Relaxed structures from a DFT study of an O vacancy holding one H in amorphous In-Sn oxide (In:Sn = 9:1)

They can include metastable forms and reference structures, such as a clean host or a free molecule. Learned potentials proposed many of the starting structures, and made any amorphous part.

A periodic cell (HIn54O92Sn6, charge +1), relaxed in r2SCAN:
153
Lattice="12.6085 0 0 0 12.6085 0 0 0 12.6085" pbc="T T T"
In 5.947 1.676 0.036
In 1.005 9.868 0.226
O 9.314 9.731 0.312
O 10.228 6.603 0.419
O 0.211 11.889 0.433
O 5.69 11.156 0.481
In 12.449 6.238 0.589
In 5.861 4.915 0.741
In 4.183 9.705 0.703
In 12.085 2.827 0.861
In 2.386 0.472 1.009
O 2.598 10.97 1.104
O 9.819 3.809 1.24
O 1.991 6.539 1.195
In 8.62 11.484 1.195
O 7.34 0.544 1.451
In 10.662 8.565 1.462
O 4.467 1.008 1.585
O 1.479 2.317 1.602
In 8.296 2.462 1.756
O 6.256 3.117 1.786
In 2.257 4.358 1.865
O 4.822 8.154 1.916
In 7.026 8.16 1.888
O 0.029 4.557 1.997
In 9.282 5.708 2.03
O 7.138 5.878 2.223
O 12.112 9.907 2.302
Sn 5.777 12.172 2.338
O 11.679 1.396 2.399
O 4.289 5.293 2.351
In 12.15 11.947 2.479
O 9.024 7.861 2.593
O 11.952 7.172 2.675
Sn 3.197 7.13 2.76
O 7.315 10.663 2.752
O 9.937 11.941 2.789
O 1.557 12.603 3.109
O 2.227 8.833 3.195
O 4.601 10.835 3.201
In 4.872 2.636 3.363
In 1.011 1.99 3.738
O 8.852 2.614 3.739
O 1.797 5.83 3.665
O 5.924 0.884 3.938
O 2.835 3.152 3.869
In 12.199 5.392 3.925
In 0.234 8.739 3.9
O 9.992 5.601 4.038
In 5.906 5.954 4.018
O 6.756 8.069 4.04
In 2.676 10.881 3.975
In 10.478 1.397 4.148
In 8.776 11.016 4.337
O 11.865 3.071 4.527
In 5.781 9.766 4.643
H 11.928 0.222 4.737
O 4.09 6.853 4.687
In 8.867 7.469 4.721
O 5.394 4.083 4.809
O 9.751 9.342 4.947
O 0.865 10.53 4.948
In 8.842 4.211 5.14
In 2.739 5.024 5.281
O 9.221 0.177 5.422
O 7.556 5.897 5.416
O 12.006 7.879 5.609
O 3.927 9.789 5.607
O 6.967 11.193 5.585
In 6.986 0.826 5.747
O 2.992 12.469 5.817
O 0.471 5.1 5.907
O 1.098 1.787 6.098
In 0.728 12.245 6.141
O 7.635 2.835 6.213
In 12.15 3.293 6.649
In 4.145 7.974 6.66
In 3.1 1.823 6.837
O 5.256 1.759 6.804
O 10.181 4.293 6.834
In 5.795 3.912 6.888
O 3.383 3.965 6.914
In 10.637 9.143 6.853
O 6.265 8.749 7.007
O 2.493 6.617 7.125
In 0.434 6.948 7.107
O 9.259 7.394 7.058
O 11.595 11.472 7.161
O 10.602 1.684 7.344
O 5.144 6.163 7.274
In 3.593 11.088 7.31
Sn 9.766 12.411 7.447
In 7.155 6.898 7.572
O 9.186 10.466 7.629
O 7.73 0.264 7.719
In 7.105 10.589 7.772
In 8.815 2.9 7.951
O 7.731 4.83 8.107
O 1.705 11.756 8.073
O 3.347 9.229 8.221
In 9.949 5.82 8.293
O 12.155 8.818 8.282
O 5.328 11.604 8.423
Sn 3.569 5.481 8.497
O -0.001 3.238 8.72
O 11.995 6.194 8.708
In 5.642 1.101 8.797
O 3.5 1.563 8.973
O 5.015 4.155 9.008
In 12.592 10.823 8.959
O 7.174 2.433 9.307
O 9.967 0.115 9.461
In 11.452 1.747 9.504
O 2.314 4.558 9.728
O 7.138 6.764 9.722
O 9.673 2.799 9.86
O 3.605 7.087 9.896
O 0.163 0.153 10.014
In 2.267 0.172 9.986
O 7.484 10.426 9.995
In 6.763 4.399 10.12
In 0.209 4.796 10.107
Sn 3.037 9.186 10.195
O 9.876 5.476 10.298
O 9.816 8.289 10.321
In 11.993 8.138 10.385
O 1.062 9.643 10.413
O 3.448 11.189 10.523
In 8.397 1.063 10.571
O 11.188 10.511 10.604
In 5.623 11.173 10.833
O 6.222 0.523 10.854
In 3.359 3.13 10.912
Sn 9.24 10.136 10.894
In 5.762 7.469 11.009
O 0.68 6.573 11.143
O 4.923 9.272 11.106
In 8.752 6.848 11.417
O 2.732 1.272 11.689
O 5.301 3.368 11.67
In 9.717 3.858 11.691
In 11.379 12.34 11.651
O 11.213 1.777 11.826
In 2.735 6.351 11.818
O 9.171 12.066 11.846
O 11.889 4.353 11.948
O 7.667 5.005 11.934
O 4.792 6.103 12.116
O 8.105 2.3 12.235
O 2.69 8.614 12.183
O 2.467 4.308 12.39
O 7.252 7.944 12.455
O 12.151 8.43 12.562

A periodic cell (HIn54O92Sn6, charge +1), relaxed in HSE06:
153
Lattice="12.6085 0 0 0 12.6085 0 0 0 12.6085" pbc="T T T"
In 5.968 1.668 0.025
O 12.177 8.488 0
In 1.042 9.922 0.038
O 10.246 6.623 0.424
O 9.3 9.755 0.355
O 0.117 11.81 0.444
O 5.689 11.137 0.487
In 12.453 6.271 0.611
In 5.855 4.904 0.732
In 4.172 9.713 0.7
In 12.097 2.839 0.845
In 2.434 0.504 1.012
O 2.597 11.012 0.95
O 9.793 3.826 1.207
O 1.998 6.553 1.211
In 8.636 11.517 1.218
O 7.329 0.554 1.44
In 10.669 8.582 1.486
O 4.499 1.002 1.571
O 1.492 2.331 1.594
In 8.293 2.473 1.744
O 6.263 3.128 1.804
In 2.259 4.37 1.848
In 7.025 8.128 1.867
O 4.806 8.168 1.908
O 0.033 4.57 1.982
In 9.302 5.71 2.022
O 7.143 5.872 2.199
Sn 5.79 12.167 2.331
O 11.705 1.392 2.36
O 4.29 5.303 2.353
O 11.878 9.94 2.539
In 12.157 11.943 2.481
O 9.02 7.842 2.584
O 11.995 7.175 2.701
Sn 3.189 7.142 2.769
O 7.318 10.709 2.776
O 9.894 12.033 2.813
O 1.585 12.585 3.075
O 2.222 8.834 3.236
O 4.59 10.858 3.198
In 4.904 2.607 3.357
In 1.017 1.957 3.725
O 8.889 2.628 3.705
O 1.872 5.742 3.69
O 2.882 3.062 3.84
O 5.942 0.879 3.938
In 12.232 5.39 3.914
In 0.231 8.773 3.945
O 10.004 5.593 4.02
In 5.935 5.97 3.985
O 6.751 8.085 4.007
In 2.706 10.892 4.049
In 10.478 1.366 4.1
In 8.796 11.027 4.351
O 11.883 2.997 4.524
In 5.802 9.788 4.615
H 11.955 0.181 4.671
O 4.133 6.87 4.663
In 8.851 7.458 4.697
O 5.258 4.143 4.834
O 9.665 9.321 5.01
O 0.922 10.544 5.003
In 8.866 4.202 5.124
In 3.05 4.917 5.136
O 9.237 0.179 5.43
O 7.567 5.88 5.359
O 3.983 9.787 5.623
O 6.975 11.19 5.593
O 12.024 7.959 5.671
In 6.995 0.819 5.755
O 0.314 5.115 5.895
O 3.02 12.461 5.851
O 1.109 1.766 6.114
O 7.633 2.832 6.165
In 0.738 12.247 6.177
In 12.133 3.279 6.633
In 4.159 7.965 6.661
In 3.105 1.818 6.849
O 5.266 1.782 6.811
In 5.804 3.913 6.921
O 3.353 3.958 6.913
O 10.127 4.282 6.856
In 10.598 9.113 6.893
O 6.291 8.719 7.041
O 2.495 6.634 7.133
In 0.45 6.89 7.06
O 9.243 7.351 7.094
O 11.601 11.53 7.18
O 5.123 6.152 7.28
In 3.605 11.081 7.332
O 10.578 1.701 7.36
Sn 9.769 12.427 7.45
In 7.145 6.871 7.601
O 9.191 10.489 7.628
O 7.744 0.287 7.713
In 7.121 10.566 7.77
In 8.772 2.896 7.942
O 7.575 4.775 8.056
O 1.709 11.729 8.091
O 3.376 9.221 8.214
In 10.026 5.82 8.277
O 12.081 8.861 8.346
O 5.361 11.593 8.403
Sn 3.526 5.479 8.483
O 12.538 3.277 8.714
O 12.034 6.227 8.717
In 5.641 1.076 8.79
O 3.509 1.517 8.954
In 12.566 10.841 8.964
O 4.941 4.164 9.065
O 7.142 2.425 9.312
O 9.965 0.126 9.466
In 11.435 1.758 9.493
O 2.281 4.541 9.715
O 7.125 6.734 9.733
O 9.637 2.784 9.852
O 3.573 7.074 9.901
O 0.166 0.166 10.016
In 2.273 0.161 9.989
O 7.515 10.431 10.014
In 6.724 4.389 10.114
In 0.21 4.812 10.118
Sn 3.071 9.174 10.17
O 9.828 5.455 10.255
In 11.986 8.157 10.404
O 9.823 8.294 10.397
O 1.089 9.653 10.402
O 3.475 11.179 10.482
In 8.391 1.056 10.564
O 11.18 10.526 10.625
In 5.647 11.157 10.84
O 6.225 0.506 10.853
In 3.358 3.155 10.912
Sn 9.245 10.136 10.945
In 5.768 7.454 11.023
O 4.946 9.259 11.072
O 0.653 6.591 11.18
In 8.752 6.82 11.413
In 11.361 12.364 11.642
O 2.717 1.293 11.673
O 5.285 3.355 11.703
In 9.715 3.844 11.667
O 11.225 1.792 11.812
In 2.732 6.374 11.829
O 11.873 4.359 11.937
O 7.649 4.988 11.91
O 9.172 12.075 11.862
O 4.789 6.109 12.128
O 8.102 2.285 12.232
O 2.72 8.615 12.15
O 2.472 4.336 12.383
O 7.264 7.924 12.451

A periodic cell (In54O93Sn6), relaxed in r2SCAN:
153
Lattice="12.6085 0 0 0 12.6085 0 0 0 12.6085" pbc="T T T"
In 6.222 1.658 0.034
O 12.164 8.569 0.1
O 10.158 6.664 0.433
O 5.904 11.062 0.462
In 5.959 4.744 0.738
In 12.3 6.29 0.695
In 4.232 9.721 0.745
O 0.138 11.867 0.697
In 1.07 9.834 0.833
O 2.732 11.12 0.812
In 8.249 11.135 0.847
In 11.88 2.857 0.986
In 2.432 0.561 1.084
O 9.841 3.895 1.25
O 7.477 0.382 1.485
O 4.638 1.043 1.485
O 2.175 6.353 1.496
In 10.581 8.773 1.541
O 1.179 2.228 1.714
O 6.742 2.998 1.709
In 8.731 2.166 1.806
In 2.246 4.175 1.803
O 0.025 4.651 2.037
O 4.747 8.135 2.019
In 6.94 8.083 1.973
O 4.364 4.325 2.147
In 9.236 5.742 2.062
O 10.752 1.357 2.227
O 7.069 5.859 2.296
O 9.777 11.125 2.348
Sn 5.793 12.189 2.341
O 12.162 9.954 2.519
In 11.702 12.018 2.522
O 8.97 7.908 2.626
O 11.837 7.237 2.662
O 2.14 9.172 2.824
O 7.137 10.501 2.78
Sn 3.038 7.397 2.933
O 4.567 10.844 3.137
O 2.136 0.245 3.178
In 5.229 2.724 3.172
O 5.955 0.884 3.939
In 1.076 1.968 3.933
O 8.839 2.688 3.858
O 2.327 3.667 3.933
In 12.161 5.478 3.975
In 0.288 8.706 4.039
O 9.952 5.651 4.083
In 5.964 5.933 4.137
O 6.706 8.019 4.128
In 2.73 11.064 4.077
O 1.49 6.771 4.19
In 8.71 10.961 4.153
O 12.202 0.328 4.373
In 10.497 1.613 4.501
O 11.906 3.215 4.548
O 4.062 6.697 4.569
In 5.784 9.794 4.586
O 5.589 4.01 4.804
In 8.882 7.489 4.779
O 9.572 9.394 5.102
In 8.814 4.255 5.223
O 1.085 10.401 5.162
O 9.236 0.03 5.282
In 2.505 5.21 5.361
O 7.581 5.945 5.527
O 3.961 9.751 5.61
O 6.95 11.199 5.581
O 11.842 7.901 5.67
In 7.015 0.836 5.752
O 3.052 12.503 5.907
O 0.389 5.193 6.032
In 0.744 12.252 6.132
O 1.126 1.832 6.238
O 7.686 2.797 6.293
In 12.151 3.348 6.725
In 4.21 8.03 6.775
O 10.515 1.748 6.888
O 5.279 1.774 6.868
In 3.123 1.874 6.943
In 5.803 3.904 6.916
O 3.417 4.036 6.881
In 10.594 9.196 6.916
O 10.178 4.422 6.954
O 6.308 8.739 7.06
O 11.615 11.483 7.116
O 2.487 6.701 7.168
In 0.419 7.092 7.17
O 9.246 7.435 7.157
O 5.121 6.202 7.31
In 3.598 11.097 7.379
Sn 9.82 12.452 7.362
In 7.172 6.889 7.649
O 7.8 0.228 7.69
In 7.142 10.595 7.727
O 9.265 10.503 7.924
In 8.877 2.994 7.996
O 7.524 4.783 8.077
O 1.727 11.82 8.112
O 12.161 8.839 8.267
O 3.448 9.247 8.317
In 10.114 6.001 8.391
O 5.377 11.63 8.416
Sn 3.549 5.493 8.513
In 5.69 1.109 8.849
O 12.563 3.241 8.794
O 12.134 6.258 8.877
In 0.045 10.832 8.931
O 3.547 1.569 9.06
O 4.946 4.165 9.116
O 10.146 0.248 9.317
O 7.243 2.424 9.35
O 2.288 4.509 9.67
In 11.601 1.768 9.791
O 7.08 6.77 9.794
O 9.773 2.807 9.856
O 7.413 10.251 9.922
O 3.571 7.06 10.005
In 2.315 0.17 10.093
In 6.767 4.418 10.114
O 0.231 0.068 10.155
In 0.29 4.788 10.248
O 9.902 8.188 10.175
O 9.643 5.467 10.267
Sn 3.035 9.163 10.3
O 1.108 9.563 10.295
In 8.524 1.032 10.499
In 12.077 8.213 10.518
O 11.245 10.464 10.533
O 3.517 11.172 10.467
Sn 9.284 10.083 10.579
In 5.647 11.115 10.766
O 6.339 0.448 10.852
In 3.428 3.165 10.914
In 5.661 7.373 11.096
O 4.901 9.234 11.228
O 0.647 6.57 11.381
In 8.718 6.947 11.458
O 5.381 3.289 11.678
In 9.628 3.905 11.694
O 9.18 11.931 11.652
O 2.696 1.355 11.752
In 11.429 12.178 11.769
O 11.28 1.632 11.91
O 11.774 4.296 11.945
O 7.656 4.986 11.953
In 2.715 6.375 12.014
O 8.331 2.175 12.228
O 2.293 4.292 12.304
O 4.75 6.011 12.268
O 2.646 8.581 12.329
O 7.125 7.82 12.555
O 9.225 9.51 12.592

A periodic cell (In54O93Sn6), relaxed in HSE06:
153
Lattice="12.6085 0 0 0 12.6085 0 0 0 12.6085" pbc="T T T"
In 6.239 1.658 0.021
O 12.18 8.554 0.112
O 9.241 9.557 0.131
O 10.143 6.643 0.433
O 5.882 11.057 0.484
In 5.934 4.718 0.716
In 12.274 6.247 0.658
In 4.205 9.753 0.731
O 0.087 11.833 0.721
O 2.697 11.136 0.846
In 1.045 9.839 0.87
In 11.894 2.851 0.957
In 8.317 11.2 0.959
In 2.483 0.59 1.095
O 9.834 3.896 1.206
O 7.461 0.412 1.477
O 4.67 1.03 1.467
O 2.21 6.345 1.5
In 10.602 8.68 1.556
O 1.19 2.234 1.693
O 6.774 3.006 1.683
In 8.755 2.169 1.789
In 2.25 4.176 1.787
In 6.915 8.056 1.938
O 0.017 4.644 2.006
In 9.21 5.708 2.047
O 4.731 8.187 2.011
O 4.355 4.211 2.098
O 10.776 1.39 2.202
O 7.038 5.851 2.278
Sn 5.801 12.186 2.338
O 12.096 9.932 2.539
O 9.748 11.283 2.489
In 11.691 12.02 2.542
O 11.851 7.205 2.65
O 8.939 7.872 2.599
O 2.119 9.184 2.81
O 7.142 10.551 2.81
Sn 3.026 7.42 2.923
O 2.196 0.318 3.191
In 5.299 2.713 3.159
O 4.563 10.882 3.174
O 8.872 2.709 3.835
O 5.98 0.883 3.933
In 1.076 1.995 3.922
O 2.238 3.743 3.915
In 12.174 5.463 3.945
In 0.298 8.723 4.046
O 9.946 5.642 4.056
In 5.963 5.938 4.133
O 6.682 8.029 4.099
In 2.739 11.13 4.088
O 1.486 6.815 4.191
In 8.694 10.954 4.239
O 12.219 0.351 4.359
In 10.499 1.609 4.486
O 4.051 6.65 4.495
O 11.902 3.208 4.556
In 5.771 9.804 4.568
In 8.848 7.472 4.723
O 5.605 4.013 4.785
O 9.562 9.335 5.082
O 1.097 10.455 5.122
In 8.817 4.253 5.213
O 9.232 0.053 5.3
In 2.493 5.241 5.353
O 7.589 5.951 5.501
O 3.989 9.734 5.645
O 6.93 11.188 5.598
O 11.886 7.957 5.696
In 7.01 0.829 5.761
O 3.06 12.506 5.934
O 0.372 5.209 6.011
In 0.751 12.271 6.146
O 1.144 1.839 6.234
O 7.685 2.791 6.263
In 12.152 3.35 6.712
In 4.241 8.056 6.849
O 10.516 1.746 6.901
O 5.276 1.779 6.875
In 5.794 3.894 6.894
O 3.416 4.049 6.858
O 10.159 4.39 6.938
In 10.554 9.139 6.923
In 3.126 1.884 6.955
O 6.333 8.724 7.134
O 11.644 11.539 7.144
O 2.488 6.712 7.178
In 0.423 7.096 7.173
O 9.25 7.39 7.204
O 5.112 6.213 7.308
In 3.607 11.102 7.389
Sn 9.822 12.457 7.351
O 7.798 0.25 7.687
In 7.181 6.866 7.664
In 7.152 10.594 7.744
O 9.247 10.528 7.754
In 8.851 2.959 7.976
O 7.492 4.757 8.046
O 1.737 11.793 8.124
O 12.107 8.831 8.297
O 3.463 9.268 8.349
In 10.141 5.937 8.37
O 5.389 11.617 8.43
Sn 3.545 5.488 8.505
In 5.693 1.093 8.847
O 12.535 3.241 8.781
O 12.141 6.226 8.847
In 0.029 10.826 8.927
O 3.551 1.539 9.051
O 4.935 4.169 9.104
O 10.121 0.229 9.315
O 7.231 2.411 9.349
O 2.288 4.483 9.644
In 11.583 1.75 9.747
O 9.758 2.782 9.827
O 7.052 6.73 9.797
O 3.564 7.052 10.01
O 7.493 10.307 9.954
O 0.236 0.069 10.136
In 2.322 0.152 10.094
In 6.753 4.397 10.088
In 0.303 4.784 10.23
O 9.628 5.439 10.237
O 9.9 8.207 10.303
Sn 3.038 9.175 10.313
O 1.113 9.553 10.263
In 8.523 1.003 10.495
In 12.081 8.236 10.542
O 3.532 11.174 10.51
O 11.234 10.479 10.555
Sn 9.293 10.072 10.753
In 5.677 11.104 10.791
O 6.351 0.436 10.852
In 3.411 3.163 10.922
In 5.659 7.365 11.102
O 4.914 9.228 11.214
O 0.638 6.568 11.37
In 8.701 6.878 11.441
O 2.687 1.354 11.744
O 5.363 3.272 11.669
In 9.631 3.872 11.659
O 9.214 11.945 11.722
In 11.456 12.202 11.763
O 11.309 1.647 11.871
O 11.774 4.3 11.917
O 7.638 4.95 11.924
In 2.713 6.394 12.019
O 8.345 2.156 12.209
O 2.297 4.317 12.288
O 4.748 6.04 12.302
O 2.644 8.603 12.319
O 7.154 7.823 12.526

A periodic cell (In54O93Sn6), relaxed in r2SCAN:
153
Lattice="12.6085 0 0 0 12.6085 0 0 0 12.6085" pbc="T T T"
In 6.123 1.723 0.115
O 12.16 8.585 0.084
O 9.21 9.574 0.07
O 10.228 6.716 0.485
O 5.914 11.128 0.492
In 12.392 6.363 0.714
In 4.284 9.725 0.706
In 1.107 9.804 0.749
O 0.208 11.928 0.667
In 5.94 4.913 0.816
In 8.283 11.239 0.945
In 11.854 2.846 1.016
O 2.747 11.049 0.981
In 2.345 0.516 1.11
O 9.805 3.917 1.278
O 1.973 6.524 1.268
O 7.428 0.488 1.551
O 4.541 1.045 1.55
In 10.616 8.826 1.566
O 1.141 2.237 1.792
O 6.411 3.115 1.844
In 8.637 2.257 1.86
In 2.112 4.319 1.975
O 12.537 4.65 2.027
In 7.002 8.135 1.971
O 4.825 8.168 1.956
In 9.309 5.79 2.098
O 10.714 1.364 2.238
O 7.176 5.908 2.315
O 4.361 5.344 2.441
O 12.276 9.993 2.447
O 9.86 11.133 2.395
Sn 5.764 12.225 2.391
In 11.791 12.056 2.525
O 9.021 7.963 2.649
Sn 3.211 7.13 2.784
O 11.935 7.267 2.757
O 7.188 10.586 2.805
O 2.209 8.881 3.046
O 1.975 0.061 3.16
O 4.603 10.833 3.179
In 4.94 2.717 3.35
O 1.791 5.844 3.722
O 2.865 3.199 3.805
O 8.835 2.736 3.888
O 5.899 0.921 3.991
In 1.148 1.869 3.95
In 12.191 5.46 4.011
In 0.289 8.767 4.018
In 2.731 10.915 4.048
O 9.978 5.684 4.122
In 5.88 5.973 4.081
O 6.734 8.054 4.115
In 8.765 10.968 4.201
O 12.175 0.32 4.417
In 10.515 1.641 4.476
O 12.002 3.197 4.523
In 5.802 9.802 4.634
O 4.05 6.9 4.751
In 8.844 7.507 4.788
O 5.345 4.115 4.895
O 9.695 9.373 5.062
In 8.81 4.308 5.246
O 1.07 10.397 5.182
O 9.231 0.083 5.28
In 2.75 5.062 5.35
O 7.515 5.947 5.51
O 6.982 11.212 5.599
O 11.99 7.857 5.654
O 3.981 9.828 5.652
In 7.006 0.86 5.764
O 3.036 12.528 5.918
O 0.509 5.165 6.002
In 0.765 12.248 6.141
O 1.145 1.846 6.229
O 7.62 2.878 6.298
In 12.195 3.362 6.716
In 4.179 8.013 6.724
O 5.271 1.791 6.902
O 10.519 1.757 6.912
O 10.213 4.382 6.914
In 10.62 9.151 6.92
In 3.123 1.837 6.991
In 5.804 3.942 6.96
O 3.352 3.996 7.002
O 6.301 8.767 7.047
O 9.254 7.422 7.125
O 2.509 6.67 7.222
In 0.45 7.017 7.197
O 11.64 11.518 7.153
O 5.14 6.188 7.351
In 3.62 11.115 7.379
Sn 9.823 12.459 7.365
O 7.807 0.296 7.68
In 7.158 6.925 7.65
In 7.143 10.625 7.74
O 9.258 10.519 7.803
In 8.882 2.931 7.981
O 1.747 11.828 8.137
O 7.744 4.861 8.172
O 12.164 8.83 8.288
O 3.455 9.261 8.308
In 9.979 5.901 8.391
O 5.384 11.668 8.451
Sn 3.564 5.499 8.576
O 0.012 3.221 8.793
O 12.04 6.197 8.79
In 5.687 1.155 8.887
In 0.04 10.845 8.944
O 3.541 1.603 9.124
O 5.027 4.174 9.063
O 10.08 0.291 9.337
O 7.255 2.455 9.367
In 11.568 1.792 9.788
O 7.126 6.81 9.794
O 9.763 2.874 9.878
O 2.334 4.61 9.887
O 7.452 10.359 9.932
O 3.603 7.099 9.99
O 0.208 0.105 10.143
In 2.296 0.175 10.095
In 6.785 4.438 10.156
In 0.197 4.814 10.201
O 9.875 8.261 10.221
Sn 3.045 9.197 10.283
O 1.1 9.599 10.319
O 9.833 5.556 10.379
In 12.049 8.228 10.498
O 3.512 11.202 10.531
In 8.508 1.095 10.589
O 11.225 10.516 10.556
Sn 9.271 10.131 10.689
In 5.66 11.18 10.786
O 6.313 0.522 10.908
In 3.39 3.125 11.042
In 5.696 7.423 11.073
O 4.947 9.283 11.192
O 0.624 6.584 11.298
In 8.758 6.971 11.498
O 5.361 3.341 11.703
In 9.654 3.949 11.731
O 9.178 11.997 11.733
O 2.631 1.314 11.797
In 11.443 12.22 11.782
O 11.211 1.656 11.913
In 2.71 6.317 11.909
O 11.825 4.262 11.96
O 7.672 5.031 11.974
O 4.769 6.007 12.163
O 8.239 2.267 12.308
O 2.689 8.613 12.271
O 2.48 4.252 12.548
O 7.15 7.841 12.553

A periodic cell (HIn54O92Sn6, charge -1), relaxed in r2SCAN:
153
Lattice="12.6085 0 0 0 12.6085 0 0 0 12.6085" pbc="T T T"
In 6.111 1.636 0.043
O 12.199 8.511 0.066
O 9.301 9.561 0.154
O 10.159 6.628 0.42
O 5.88 11.02 0.477
In 12.308 6.232 0.636
O 0.24 11.831 0.566
In 4.257 9.685 0.721
In 5.88 4.735 0.808
In 1.092 9.786 0.785
In 2.403 0.493 0.902
In 12.02 2.794 0.926
O 2.761 11.077 0.913
In 8.487 11.243 1.056
O 9.806 3.852 1.277
O 7.439 0.4 1.431
O 4.559 0.904 1.429
O 2.139 6.416 1.478
In 10.65 8.626 1.53
O 1.448 2.216 1.676
In 8.561 2.234 1.807
O 6.542 2.956 1.768
In 2.233 4.248 1.752
O 12.594 4.587 1.934
O 4.764 8.136 2.037
In 6.975 8.11 1.966
In 9.236 5.717 2.062
O 11.105 1.375 2.218
O 4.283 4.438 2.267
O 7.074 5.866 2.275
Sn 5.811 12.144 2.319
O 12.129 9.933 2.464
In 12.024 12.05 2.521
O 11.909 7.164 2.639
O 8.993 7.884 2.615
O 9.887 11.559 2.602
O 2.13 9.152 2.797
O 7.238 10.517 2.781
Sn 3.062 7.382 2.95
O 1.512 12.546 3.138
O 4.59 10.843 3.19
In 4.998 2.643 3.276
O 8.788 2.494 3.832
O 6.036 0.827 3.903
In 2.11 1.922 3.886
O 1.729 4.073 3.899
In 12.289 5.316 3.941
O 10.015 5.676 4.035
In 0.251 8.665 4.012
In 2.679 10.95 3.998
In 6.028 5.904 4.145
O 6.742 8.009 4.128
In 10.575 1.504 4.278
O 1.529 6.884 4.258
In 8.766 11.022 4.266
H 11.905 0.191 4.594
O 4.113 6.713 4.597
In 5.83 9.791 4.61
O 11.303 3.368 4.828
O 5.578 4.009 4.801
In 8.914 7.45 4.772
O 9.635 9.361 5.019
O 0.995 10.425 5.125
In 9.129 4.155 5.197
O 9.308 0.128 5.408
In 2.508 5.292 5.407
O 7.68 5.862 5.516
O 3.955 9.729 5.57
O 7.006 11.204 5.582
In 7.136 0.916 5.683
O 11.836 7.911 5.681
O 3.048 12.485 5.791
O 1.126 1.822 6.086
O 0.38 5.2 6.084
In 0.775 12.274 6.123
O 7.836 2.838 6.285
In 4.222 8.014 6.739
O 5.361 1.807 6.803
In 3.192 1.897 6.835
In 12.133 3.352 6.772
In 5.889 3.919 6.856
O 3.444 4.056 6.856
In 10.604 9.225 6.866
O 6.313 8.743 7.032
O 10.184 4.479 7.126
O 11.634 11.535 7.13
O 2.485 6.723 7.188
In 0.4 7.087 7.172
O 9.235 7.481 7.182
O 5.132 6.199 7.314
In 3.634 11.088 7.294
O 10.618 1.745 7.378
Sn 9.806 12.474 7.454
In 7.183 6.877 7.628
O 7.758 0.256 7.707
In 7.152 10.598 7.733
O 9.246 10.521 7.772
O 1.765 11.773 8.043
In 8.87 3.071 8.09
O 7.432 4.773 8.116
O 12.127 8.844 8.258
O 3.473 9.254 8.277
O 5.373 11.593 8.395
Sn 3.562 5.507 8.51
In 10.121 6.102 8.453
In 5.758 1.066 8.765
O 0.013 3.229 8.815
O 3.589 1.528 8.916
O 12.138 6.31 8.935
In 0.052 10.811 8.905
O 4.882 4.174 9.223
O 7.221 2.432 9.387
O 10.054 0.087 9.461
In 11.525 1.713 9.613
O 2.265 4.529 9.615
O 7.095 6.794 9.785
O 0.233 0.067 10.03
In 2.336 0.177 9.956
O 9.736 2.742 9.952
O 3.597 7.07 9.997
O 7.498 10.339 9.96
In 6.728 4.394 10.167
In 0.295 4.763 10.246
O 1.132 9.543 10.247
O 9.581 5.412 10.259
O 9.888 8.192 10.264
Sn 3.069 9.185 10.253
In 12.098 8.195 10.494
O 3.519 11.192 10.501
In 8.487 1.007 10.576
O 11.268 10.433 10.562
O 6.318 0.458 10.845
In 3.43 3.202 10.839
Sn 9.307 10.09 10.751
In 5.678 11.118 10.822
In 5.678 7.361 11.099
O 4.929 9.229 11.172
O 0.675 6.557 11.352
In 8.689 6.893 11.462
O 2.691 1.369 11.61
O 5.329 3.309 11.738
In 9.636 3.88 11.732
In 11.479 12.214 11.701
O 11.384 1.655 11.842
O 9.243 11.955 11.795
O 11.766 4.319 11.944
O 7.613 4.986 11.996
In 2.721 6.407 11.99
O 2.296 4.326 12.25
O 8.256 2.202 12.266
O 4.747 6.064 12.325
O 2.67 8.605 12.287
O 7.155 7.888 12.533
